Relaxed surfaces of NbMnB3 (Cmcm)

Miller indices refer to the conventional cell with roughly a = 3.2 Å, b = 18.2 Å, c = 3.1 Å. A slab's termination, or an adsorbate's site, needn't be the most stable one. Unless it was free, the lattice is the bulk crystal's, which may come from another functional.

A (010) slab (12 B, 4 Mn and 4 Nb atoms, net moment 2.7 μB), relaxed in r2SCAN:
20
Lattice="3.0544 0 0 0 3.2095 0 0 0 31.4806" pbc="T T F"
Mn 2.291 1.605 7.341
B 0.764 0 7.937
B 2.291 0 8.859
Nb 0.764 1.605 9.807
B 2.291 0 10.712
B 0.764 0 11.619
Nb 2.291 1.605 12.501
B 0.764 0 13.453
B 2.291 0 14.402
Mn 0.764 1.605 14.933
Mn 2.291 0 16.547
B 0.764 1.605 17.079
B 2.291 1.605 18.027
Nb 0.764 0 18.98
B 2.291 1.605 19.861
B 0.764 1.605 20.768
Nb 2.291 0 21.673
B 0.764 1.605 22.622
B 2.291 1.605 23.544
Mn 0.764 0 24.139

A (010) slab with B6Nb4 beyond the crystal's formula (30 B, 8 Mn and 12 Nb atoms), relaxed in r2SCAN:
50
Lattice="4.4305 0 0 0.2193 4.4251 0 0 0 37.6877" pbc="T T F"
B 3.905 0.552 7.542
Nb 1.69 0.552 8.348
Nb 4.015 2.765 8.348
B 1.799 2.765 9.159
B 3.905 0.552 9.269
B 2.84 1.671 10.121
B 0.758 3.859 10.121
Nb 0.633 1.655 11.037
Nb 2.965 3.875 11.037
B 2.849 1.662 11.972
B 0.749 3.868 11.972
B 3.905 0.552 12.921
B 1.799 2.765 12.922
Mn 1.69 0.553 13.462
Mn 4.014 2.765 13.462
Mn 3.904 0.553 15.074
Mn 1.799 2.765 15.073
B 1.689 0.553 15.605
B 4.014 2.765 15.605
B 0.636 1.659 16.549
B 2.962 3.872 16.549
Nb 2.851 1.66 17.491
Nb 0.746 3.872 17.492
B 0.636 1.659 18.388
B 2.961 3.872 18.388
B 1.689 0.553 19.299
B 4.014 2.766 19.299
Nb 3.904 0.553 20.196
Nb 1.799 2.766 20.197
B 1.688 0.553 21.139
B 4.014 2.766 21.139
B 0.636 1.66 22.083
B 2.961 3.872 22.083
Mn 2.851 1.66 22.615
Mn 0.746 3.872 22.614
Mn 0.636 1.66 24.226
Mn 2.96 3.872 24.226
B 2.851 1.66 24.766
B 0.745 3.872 24.767
B 3.901 0.557 25.716
B 1.801 2.763 25.717
Nb 1.684 0.55 26.652
Nb 4.017 2.77 26.652
B 3.892 0.566 27.567
B 1.81 2.754 27.567
B 0.745 3.873 28.419
B 2.851 1.66 28.529
Nb 0.635 1.66 29.34
Nb 2.96 3.873 29.34
B 0.744 3.873 30.146

A (010) slab with BMnNb beyond the crystal's formula (34 B, 12 Mn and 12 Nb atoms, net moment 9.3 μB), relaxed in r2SCAN:
58
Lattice="4.4305 0 0 0.2193 4.4251 0 0 0 41.3459" pbc="T T F"
B 1.689 0.553 7.519
Nb 3.904 0.553 8.304
Nb 1.798 2.766 8.304
B 4.014 2.766 9.12
B 1.689 0.553 9.263
B 0.617 1.68 10.136
B 2.98 3.852 10.136
Mn 2.856 1.664 10.709
Mn 0.741 3.868 10.709
Mn 0.634 1.662 12.327
Mn 2.963 3.869 12.327
B 2.849 1.658 12.852
B 0.748 3.874 12.852
B 3.904 0.553 13.794
B 1.798 2.766 13.794
Nb 1.689 0.553 14.742
Nb 4.014 2.766 14.737
B 3.904 0.553 15.637
B 1.798 2.766 15.637
B 2.851 1.659 16.547
B 0.746 3.872 16.547
Nb 0.635 1.661 17.446
Nb 2.962 3.871 17.446
B 2.851 1.659 18.388
B 0.746 3.872 18.388
B 3.904 0.553 19.334
B 1.798 2.766 19.335
Mn 1.689 0.553 19.863
Mn 4.014 2.766 19.864
Mn 3.904 0.553 21.481
Mn 1.798 2.766 21.483
B 1.689 0.553 22.011
B 4.014 2.766 22.012
B 0.636 1.659 22.958
B 2.961 3.872 22.958
Nb 2.852 1.658 23.899
Nb 0.745 3.873 23.899
B 0.636 1.66 24.799
B 2.961 3.872 24.799
B 1.689 0.553 25.708
B 4.014 2.766 25.709
Nb 3.904 0.553 26.609
Nb 1.798 2.766 26.604
B 1.689 0.553 27.552
B 4.014 2.766 27.552
B 0.638 1.661 28.494
B 2.959 3.87 28.494
Mn 2.854 1.657 29.019
Mn 0.743 3.875 29.019
Mn 0.632 1.655 30.636
Mn 2.965 3.876 30.636
B 2.871 1.639 31.21
B 0.726 3.892 31.21
B 1.798 2.766 32.083
B 3.904 0.553 32.225
Nb 1.689 0.553 33.042
Nb 4.014 2.766 33.042
B 1.798 2.766 33.827
